Relaxed crystal structures

Li3Nd2(BO3)3 (P21/c), relaxed in r2SCAN+rVV10:
{"group": "P2_1/c", "cell": {"a": 5.731, "b": 14.089, "c": 9.311, "beta": 112.99}, "sites": [["Li", "4e", 0.0506, 0.1121, 0.2084], ["Li", "4e", 0.4227, 0.6659, 0.494], ["Li", "4e", 0.4158, 0.2152, 0.2087], ["Nd", "4e", 0.0583, 0.6639, 0.6922], ["Nd", "4e", 0.3467, 0.0024, 0.6597], ["B", "4e", 0.1131, 0.6769, 0.0179], ["B", "4e", 0.2632, 0.0144, 0.0134], ["B", "4e", 0.3835, 0.1635, 0.4715], ["O", "4e", 0.0462, 0.5942, 0.9315], ["O", "4e", 0.0901, 0.7375, 0.4442], ["O", "4e", 0.1528, 0.0065, 0.8534], ["O", "4e", 0.2119, 0.6696, 0.1785], ["O", "4e", 0.3105, 0.1023, 0.0818], ["O", "4e", 0.3217, 0.2428, 0.3788], ["O", "4e", 0.3255, 0.566, 0.6048], ["O", "4e", 0.3324, 0.0742, 0.4061], ["O", "4e", 0.4929, 0.1688, 0.6317]]}

NdOF (R-3m), relaxed in r2SCAN+rVV10:
{"group": "R-3m", "cell": {"a": 3.955, "c": 19.667}, "sites": [["Nd", "6c", 0, 0, 0.2422], ["O", "6c", 0, 0, 0.1215], ["F", "6c", 0, 0, 0.3697]]}

NdOCl (P4/nmm), relaxed in PBE0:
{"group": "P4/nmm", "origin": 2, "cell": {"a": 4.051, "c": 6.801}, "sites": [["Nd", "2c", 0.25, 0.25, 0.1726], ["O", "2a", 0.75, 0.25, 0], ["Cl", "2c", 0.25, 0.25, 0.6277]]}

Nd(OH)2F (P21/m), relaxed in r2SCAN+rVV10:
{"group": "P2_1/m", "cell": {"a": 6.216, "b": 3.734, "c": 6.347, "beta": 120.9}, "sites": [["Nd", "2e", 0.3391, 0.25, 0.6664], ["O", "2e", 0.3869, 0.25, 0.3067], ["O", "2e", 0.6978, 0.25, 0.0884], ["F", "2e", 0.9198, 0.25, 0.6016], ["H", "2e", 0.2483, 0.25, 0.14], ["H", "2e", 0.8666, 0.25, 0.1195]]}

NdPO4 (I41/amd), relaxed in r2SCAN+rVV10:
{"group": "I4_1/amd", "origin": 2, "cell": {"a": 7.087, "c": 6.209}, "sites": [["Nd", "4a", 0, 0.75, 0.125], ["P", "4b", 0, 0.25, 0.375], ["O", "16h", 0, 0.0784, 0.2221]]}
